Relaxed structures from a DFT study of interstitial N at the perfect 60° dislocation in Si (Fd-3m)

They can include metastable forms and reference structures, such as a clean host or a free molecule. Learned potentials proposed many of the starting structures, and made any amorphous part.

The defect in the dipole's cell (NSi576, charge -1), relaxed in r2SCAN:
577
Lattice="18.2425 -18.9558 -1.0481 21.6862 18.9558 0.6063 0 0 15.3992" pbc="T T T"
Si 23.83 -0.359 -0.208
Si 25.911 0.63 -0.171
Si 17.625 -2.76 -0.063
Si 19.839 -16.193 0.007
Si 22.116 -15.385 0.02
Si 20.067 -6.703 0.046
Si 22.281 -5.893 0.046
Si 15.475 -3.602 0.006
Si 22.135 -3.526 -0.041
Si 24.35 -2.686 -0.019
Si 15.495 -15.429 0.06
Si 15.651 -13.082 0.13
Si 22.286 -13.018 0.07
Si 24.555 -12.251 0.11
Si 17.856 -12.241 0.085
Si 17.902 -9.882 0.103
Si 24.606 -9.854 0.107
Si 20.114 -9.067 0.079
Si 13.498 -6.845 0.144
Si 26.864 -6.622 0.124
Si 15.64 -5.955 0.085
Si 11.292 -3.189 0.141
Si 13.54 -9.165 0.173
Si 26.857 -9.053 0.165
Si 29.126 -5.783 0.209
Si 29.183 -3.346 0.196
Si 11.34 -9.903 0.338
Si 10.884 -0.94 0.328
Si 31.589 -2.659 0.384
Si 9.125 -6.155 0.477
Si 32.313 -0.359 0.508
Si 38.811 -0.427 0.511
Si 34.567 0.392 0.546
Si 6.91 -6.797 0.597
Si 9.136 -3.866 0.585
Si 34.959 2.727 0.722
Si 4.978 -2.741 0.754
Si 30.795 3.803 0.908
Si 33.028 6.743 0.878
Si 5.426 -0.405 0.967
Si 7.7 0.314 1.036
Si 1.148 0.423 0.971
Si 30.812 6.096 0.997
Si 8.395 2.623 1.133
Si 28.599 9.848 1.13
Si 29.1 0.792 1.327
Si 28.66 3.06 1.312
Si 10.832 3.292 1.341
Si 10.837 5.747 1.296
Si 26.45 6.772 1.302
Si 13.086 9.056 1.318
Si 26.405 9.102 1.287
Si 24.294 13.072 1.346
Si 17.666 5.912 1.432
Si 24.269 5.992 1.409
Si 13.087 6.633 1.36
Si 19.875 6.716 1.43
Si 19.828 9.077 1.4
Si 15.34 9.854 1.376
Si 22.037 9.891 1.375
Si 15.395 12.245 1.377
Si 22.086 12.248 1.394
Si 17.661 13.016 1.414
Si 24.444 15.425 1.416
Si 15.611 2.723 1.494
Si 22.271 2.763 1.55
Si 17.817 3.548 1.513
Si 24.387 3.662 1.534
Si 17.837 15.38 1.466
Si 20.111 16.194 1.475
Si 13.966 -0.462 1.673
Si 20.536 -0.403 1.717
Si 27.14 -0.303 1.749
Si 16.104 0.387 1.661
Si 22.711 0.426 1.72
Si 18.77 -15.392 1.942
Si 18.764 -3.561 1.876
Si 25.548 -3.492 1.944
Si 14.371 -2.813 1.925
Si 20.951 -2.748 1.864
Si 16.538 -16.24 1.966
Si 18.942 -13.033 1.999
Si 21.178 -12.226 1.995
Si 21.228 -9.859 2.004
Si 16.803 -9.097 2.034
Si 23.464 -9.067 2.021
Si 16.745 -6.743 2.009
Si 23.427 -6.688 1.984
Si 18.93 -5.921 1.964
Si 25.661 -5.875 2.024
Si 12.359 -3.915 2.045
Si 27.787 -2.618 1.997
Si 14.59 -12.269 2.067
Si 14.619 -9.931 2.094
Si 27.976 -9.911 2.111
Si 12.434 -6.198 2.121
Si 30.247 -6.636 2.155
Si 10.238 -9.177 2.302
Si 32.531 -5.896 2.256
Si 32.678 -3.516 2.307
Si 31.249 0.673 2.343
Si 10.228 -6.874 2.364
Si 35.009 -2.77 2.36
Si 5.863 -5.968 2.546
Si 8.118 -2.956 2.546
Si 35.556 -0.449 2.462
Si 37.801 0.378 2.462
Si 5.929 -3.637 2.644
Si 33.979 3.601 2.676
Si 10.837 -0.906 2.773
Si 31.775 2.922 2.776
Si 34.07 5.932 2.776
Si 2.188 -0.39 2.898
Si 4.47 0.417 2.936
Si 8.56 -0.67 2.955
Si 4.956 2.753 2.994
Si 29.72 6.811 2.97
Si 29.698 9.117 3.03
Si 7.297 3.475 3.059
Si 7.422 5.867 3.092
Si 27.558 6.016 3.218
Si 9.706 6.608 3.197
Si 11.967 9.895 3.229
Si 25.313 9.921 3.208
Si 25.343 12.252 3.249
Si 12.138 2.623 3.321
Si 27.657 3.685 3.337
Si 14.276 5.874 3.306
Si 16.509 6.689 3.343
Si 23.17 6.765 3.329
Si 16.476 9.066 3.31
Si 23.124 9.11 3.299
Si 18.711 9.861 3.324
Si 18.767 12.227 3.337
Si 21.002 13.04 3.329
Si 25.549 2.807 3.412
Si 14.383 3.491 3.382
Si 20.995 5.927 3.361
Si 21.18 15.397 3.39
Si 23.42 16.23 3.369
Si 12.678 0.302 3.499
Si 18.971 2.751 3.463
Si 21.147 3.568 3.453
Si 17.216 -0.424 3.626
Si 19.378 0.406 3.615
Si 23.9 -0.389 3.676
Si 26.059 0.488 3.676
Si 15.488 -3.604 3.85
Si 22.111 -3.549 3.814
Si 17.636 -2.766 3.792
Si 24.325 -2.733 3.838
Si 19.833 -16.19 3.86
Si 15.491 -15.437 3.904
Si 22.109 -15.38 3.871
Si 22.28 -13.017 3.92
Si 17.853 -12.25 3.935
Si 20.108 -9.078 3.929
Si 20.054 -6.714 3.896
Si 15.643 -5.959 3.94
Si 22.267 -5.915 3.897
Si 11.216 -3.006 3.856
Si 15.646 -13.083 3.973
Si 24.549 -12.253 3.959
Si 17.897 -9.89 3.954
Si 24.598 -9.862 3.957
Si 26.851 -9.066 4.018
Si 13.515 -6.879 4.047
Si 26.845 -6.641 3.972
Si 29.096 -5.759 4.035
Si 29.09 -3.305 3.989
Si 13.55 -9.19 4.052
Si 11.343 -9.915 4.195
Si 31.527 -2.659 4.203
Si 9.134 -6.104 4.317
Si 32.134 -0.34 4.261
Si 34.456 0.392 4.346
Si 6.919 -6.762 4.442
Si 9.129 -3.803 4.411
Si 38.827 -0.433 4.376
Si 5.006 -2.745 4.619
Si 34.952 2.721 4.566
Si 33.025 6.731 4.736
Si 1.14 0.429 4.822
Si 30.812 3.773 4.775
Si 5.529 -0.418 4.857
Si 30.809 6.072 4.859
Si 7.872 0.291 4.973
Si 8.427 2.629 4.993
Si 28.601 9.883 4.979
Si 26.429 6.843 5.109
Si 26.396 9.157 5.114
Si 10.846 3.299 5.199
Si 10.841 5.751 5.151
Si 24.289 5.956 5.23
Si 13.09 6.632 5.213
Si 13.087 9.054 5.173
Si 19.828 9.078 5.249
Si 15.34 9.849 5.229
Si 22.033 9.905 5.224
Si 15.397 12.236 5.233
Si 22.087 12.258 5.245
Si 24.305 13.064 5.201
Si 15.594 2.722 5.341
Si 28.722 2.971 5.307
Si 24.439 3.6 5.32
Si 17.66 5.908 5.281
Si 19.87 6.714 5.278
Si 17.663 13.009 5.268
Si 17.845 15.369 5.324
Si 24.465 15.421 5.276
Si 20.113 16.189 5.328
Si 22.292 2.76 5.377
Si 17.805 3.542 5.363
Si 13.831 -0.507 5.494
Si 15.996 0.374 5.492
Si 22.696 0.417 5.542
Si 20.536 -0.411 5.552
Si 18.76 -3.57 5.733
Si 20.942 -2.756 5.718
Si 27.248 -0.316 5.659
Si 16.526 -16.236 5.818
Si 18.764 -15.396 5.798
Si 21.174 -12.23 5.849
Si 23.421 -6.695 5.838
Si 18.932 -5.928 5.819
Si 12.289 -3.746 5.809
Si 25.544 -3.5 5.798
Si 14.376 -2.815 5.763
Si 18.937 -13.037 5.854
Si 14.604 -12.285 5.924
Si 21.223 -9.863 5.858
Si 16.806 -9.098 5.887
Si 23.461 -9.074 5.875
Si 16.749 -6.743 5.863
Si 12.388 -6.072 5.938
Si 25.655 -5.882 5.878
Si 27.792 -2.635 5.865
Si 14.635 -9.958 5.955
Si 27.975 -9.911 5.963
Si 30.231 -6.612 5.99
Si 10.243 -9.154 6.143
Si 32.521 -5.886 6.096
Si 32.651 -3.503 6.134
Si 10.221 -6.85 6.204
Si 34.99 -2.766 6.195
Si 31.389 0.636 6.242
Si 35.498 -0.437 6.265
Si 37.772 0.386 6.296
Si 5.879 -5.961 6.406
Si 8.178 -2.954 6.422
Si 29.104 0.874 6.388
Si 5.972 -3.627 6.512
Si 34.017 3.606 6.536
Si 31.828 2.921 6.636
Si 34.083 5.935 6.63
Si 2.175 -0.39 6.729
Si 4.436 0.426 6.747
Si 4.956 2.756 6.836
Si 29.713 6.839 6.811
Si 8.76 -0.727 6.915
Si 7.297 3.489 6.901
Si 7.42 5.875 6.939
Si 29.703 9.14 6.873
Si 27.503 6.17 7.042
Si 9.706 6.612 7.047
Si 27.575 3.889 7.111
Si 23.177 6.764 7.143
Si 23.13 9.11 7.133
Si 11.96 9.908 7.074
Si 25.324 9.91 7.072
Si 25.357 12.249 7.109
Si 12.138 2.591 7.181
Si 25.553 2.809 7.241
Si 14.378 3.479 7.237
Si 14.274 5.864 7.159
Si 21 5.926 7.203
Si 16.506 6.682 7.195
Si 16.476 9.059 7.161
Si 18.711 9.856 7.175
Si 18.769 12.221 7.188
Si 21.001 13.037 7.181
Si 21.179 15.392 7.24
Si 23.413 16.229 7.212
Si 18.977 2.75 7.303
Si 21.158 3.566 7.284
Si 17.201 -0.422 7.439
Si 12.741 0.275 7.425
Si 19.372 0.403 7.44
Si 23.813 -0.395 7.503
Si 25.951 0.453 7.476
Si 17.626 -2.762 7.64
Si 19.839 -16.196 7.71
Si 22.116 -15.389 7.723
Si 15.476 -3.602 7.708
Si 22.108 -3.551 7.667
Si 24.317 -2.729 7.687
Si 15.493 -15.438 7.772
Si 15.646 -13.089 7.837
Si 22.283 -13.023 7.772
Si 24.552 -12.258 7.813
Si 17.851 -12.249 7.79
Si 17.895 -9.89 7.808
Si 24.599 -9.863 7.81
Si 20.106 -9.079 7.783
Si 13.5 -6.843 7.845
Si 20.053 -6.716 7.752
Si 26.848 -6.638 7.826
Si 15.642 -5.955 7.788
Si 22.265 -5.916 7.751
Si 11.293 -3.187 7.842
Si 13.543 -9.162 7.874
Si 26.853 -9.064 7.87
Si 29.099 -5.754 7.893
Si 29.103 -3.298 7.85
Si 11.343 -9.895 8.04
Si 10.883 -0.939 8.029
Si 31.549 -2.652 8.055
Si 9.126 -6.151 8.181
Si 32.252 -0.353 8.153
Si 38.815 -0.427 8.218
Si 34.523 0.382 8.224
Si 6.91 -6.792 8.303
Si 9.137 -3.863 8.287
Si 34.957 2.716 8.435
Si 4.98 -2.742 8.456
Si 30.802 3.824 8.591
Si 33.029 6.753 8.578
Si 5.428 -0.405 8.669
Si 7.702 0.313 8.737
Si 1.153 0.42 8.674
Si 30.813 6.111 8.697
Si 29.053 0.911 8.836
Si 8.394 2.624 8.834
Si 28.598 9.855 8.84
Si 28.639 3.158 9.017
Si 10.831 3.292 9.042
Si 10.836 5.748 8.998
Si 26.427 6.819 9.014
Si 13.086 9.056 9.014
Si 26.394 9.137 8.998
Si 24.297 13.068 9.047
Si 24.41 3.655 9.112
Si 17.667 5.911 9.13
Si 24.266 5.99 9.065
Si 13.087 6.633 9.059
Si 19.876 6.715 9.124
Si 19.83 9.076 9.098
Si 15.34 9.852 9.075
Si 22.038 9.89 9.071
Si 15.395 12.242 9.074
Si 22.087 12.247 9.093
Si 17.663 13.013 9.113
Si 24.447 15.422 9.118
Si 15.609 2.722 9.192
Si 22.282 2.765 9.223
Si 17.815 3.546 9.209
Si 17.841 15.377 9.162
Si 20.115 16.192 9.175
Si 13.964 -0.463 9.374
Si 20.507 -0.408 9.408
Si 27.184 -0.289 9.414
Si 16.101 0.385 9.36
Si 22.671 0.424 9.396
Si 18.773 -15.392 9.647
Si 18.762 -3.565 9.583
Si 25.555 -3.479 9.648
Si 14.37 -2.815 9.627
Si 20.949 -2.749 9.573
Si 16.542 -16.242 9.672
Si 18.944 -13.033 9.703
Si 21.179 -12.224 9.698
Si 21.23 -9.857 9.708
Si 16.797 -9.102 9.739
Si 23.466 -9.063 9.725
Si 16.741 -6.748 9.714
Si 23.431 -6.682 9.689
Si 18.927 -5.924 9.671
Si 25.664 -5.865 9.728
Si 12.359 -3.917 9.747
Si 27.796 -2.599 9.718
Si 14.577 -12.278 9.77
Si 14.611 -9.941 9.797
Si 27.976 -9.909 9.815
Si 30.243 -6.628 9.833
Si 12.432 -6.201 9.822
Si 32.528 -5.893 9.945
Si 10.235 -9.179 10.003
Si 32.67 -3.513 9.977
Si 35.002 -2.772 10.045
Si 31.175 0.672 9.962
Si 10.227 -6.876 10.067
Si 35.533 -0.448 10.137
Si 8.117 -2.954 10.248
Si 37.787 0.38 10.159
Si 5.86 -5.965 10.251
Si 5.928 -3.635 10.348
Si 33.948 3.588 10.378
Si 10.838 -0.906 10.475
Si 31.737 2.888 10.458
Si 34.053 5.916 10.475
Si 2.191 -0.392 10.602
Si 4.473 0.417 10.638
Si 8.56 -0.669 10.657
Si 4.958 2.753 10.696
Si 29.714 6.804 10.674
Si 29.699 9.111 10.738
Si 7.298 3.476 10.762
Si 7.422 5.868 10.796
Si 27.538 6.054 10.925
Si 9.706 6.609 10.9
Si 11.965 9.9 10.92
Si 25.308 9.928 10.925
Si 12.139 2.622 11.021
Si 25.495 2.916 11.042
Si 27.639 3.73 11.042
Si 14.278 5.874 11.005
Si 16.511 6.688 11.043
Si 23.172 6.751 11.007
Si 16.477 9.066 11.009
Si 23.126 9.1 10.99
Si 18.713 9.859 11.024
Si 18.768 12.224 11.036
Si 25.34 12.258 10.959
Si 21.004 13.035 11.03
Si 14.384 3.491 11.082
Si 21.152 3.571 11.134
Si 20.992 5.928 11.056
Si 21.181 15.393 11.091
Si 23.421 16.227 11.071
Si 12.679 0.301 11.201
Si 25.938 0.623 11.181
Si 18.974 2.75 11.155
Si 17.208 -0.428 11.327
Si 23.849 -0.364 11.344
Si 19.369 0.403 11.315
Si 22.14 -3.523 11.524
Si 17.628 -2.772 11.495
Si 24.363 -2.686 11.547
Si 19.84 -16.189 11.561
Si 15.486 -15.434 11.603
Si 22.113 -15.376 11.572
Si 22.286 -13.012 11.621
Si 17.856 -12.244 11.636
Si 20.115 -9.067 11.631
Si 20.068 -6.701 11.6
Si 15.628 -5.976 11.642
Si 22.284 -5.891 11.602
Si 15.48 -3.616 11.552
Si 11.215 -3.008 11.556
Si 15.647 -13.081 11.672
Si 24.553 -12.245 11.661
Si 17.903 -9.884 11.655
Si 24.605 -9.851 11.659
Si 26.855 -9.052 11.722
Si 13.497 -6.908 11.748
Si 26.859 -6.62 11.675
Si 29.115 -5.774 11.73
Si 29.151 -3.335 11.674
Si 13.516 -9.228 11.753
Si 11.302 -9.978 11.892
Si 31.55 -2.668 11.886
Si 32.102 -0.337 11.898
Si 9.133 -6.105 12.018
Si 34.437 0.394 12.023
Si 6.918 -6.764 12.144
Si 9.128 -3.804 12.112
Si 38.819 -0.433 12.071
Si 5.003 -2.743 12.321
Si 34.946 2.719 12.258
Si 32.956 6.647 12.433
Si 1.134 0.431 12.519
Si 30.641 3.57 12.464
Si 5.529 -0.417 12.559
Si 30.724 5.926 12.553
Si 7.872 0.292 12.674
Si 8.429 2.63 12.694
Si 28.599 9.88 12.682
Si 26.428 6.837 12.832
Si 26.396 9.153 12.829
Si 10.848 3.3 12.9
Si 10.843 5.751 12.851
Si 24.276 5.976 12.93
Si 13.092 6.635 12.91
Si 13.088 9.057 12.866
Si 15.341 9.853 12.927
Si 22.037 9.89 12.924
Si 15.395 12.242 12.927
Si 22.088 12.248 12.946
Si 24.301 13.066 12.908
Si 28.502 2.61 13.013
Si 15.599 2.722 13.04
Si 24.413 3.632 13.012
Si 17.663 5.907 12.982
Si 19.874 6.712 12.98
Si 19.828 9.075 12.95
Si 17.662 13.011 12.965
Si 17.837 15.372 13.017
Si 24.461 15.422 12.98
Si 20.108 16.189 13.025
Si 22.275 2.778 13.072
Si 17.812 3.541 13.062
Si 13.832 -0.509 13.196
Si 15.998 0.373 13.195
Si 22.69 0.441 13.237
Si 27.103 0.468 13.208
Si 20.535 -0.403 13.253
Si 18.765 -3.566 13.432
Si 20.948 -2.746 13.418
Si 16.53 -16.233 13.512
Si 18.768 -15.387 13.494
Si 21.187 -12.21 13.548
Si 23.476 -6.626 13.538
Si 18.933 -5.923 13.517
Si 12.286 -3.754 13.508
Si 25.683 -3.318 13.51
Si 14.371 -2.819 13.462
Si 18.948 -13.026 13.551
Si 14.596 -12.288 13.618
Si 21.247 -9.834 13.556
Si 16.802 -9.098 13.584
Si 23.49 -9.026 13.574
Si 16.748 -6.744 13.561
Si 12.382 -6.081 13.636
Si 25.727 -5.765 13.577
Si 28.07 -2.525 13.611
N 28.3 -0.773 13.552
Si 14.629 -9.963 13.652
Si 27.978 -9.908 13.662
Si 30.243 -6.623 13.691
Si 10.234 -9.174 13.84
Si 32.526 -5.883 13.796
Si 32.662 -3.497 13.835
Si 10.216 -6.865 13.901
Si 34.992 -2.762 13.894
Si 35.484 -0.431 13.955
Si 37.763 0.389 13.988
Si 31.537 0.618 13.953
Si 5.877 -5.959 14.105
Si 8.177 -2.954 14.121
Si 5.971 -3.626 14.211
Si 33.99 3.601 14.218
Si 31.789 2.916 14.341
Si 34.072 5.925 14.325
Si 2.17 -0.388 14.427
Si 4.432 0.429 14.446
Si 29.331 0.37 14.404
Si 4.958 2.758 14.536
Si 29.709 6.803 14.503
Si 8.76 -0.727 14.615
Si 7.298 3.49 14.6
Si 7.423 5.877 14.638
Si 29.698 9.112 14.566
Si 27.526 6.075 14.727
Si 9.707 6.614 14.746
Si 27.564 3.77 14.816
Si 23.131 9.101 14.842
Si 11.966 9.904 14.773
Si 25.324 9.908 14.781
Si 25.356 12.247 14.813
Si 12.141 2.591 14.88
Si 14.381 3.48 14.936
Si 14.274 5.866 14.858
Si 21 5.927 14.911
Si 16.507 6.684 14.894
Si 23.18 6.753 14.867
Si 16.474 9.061 14.86
Si 18.709 9.856 14.875
Si 18.765 12.222 14.887
Si 20.998 13.032 14.879
Si 21.172 15.39 14.938
Si 23.405 16.232 14.912
Si 18.981 2.752 15.007
Si 25.45 2.926 15.014
Si 21.162 3.569 14.997
Si 17.21 -0.419 15.143
Si 12.742 0.274 15.125
Si 19.383 0.406 15.149
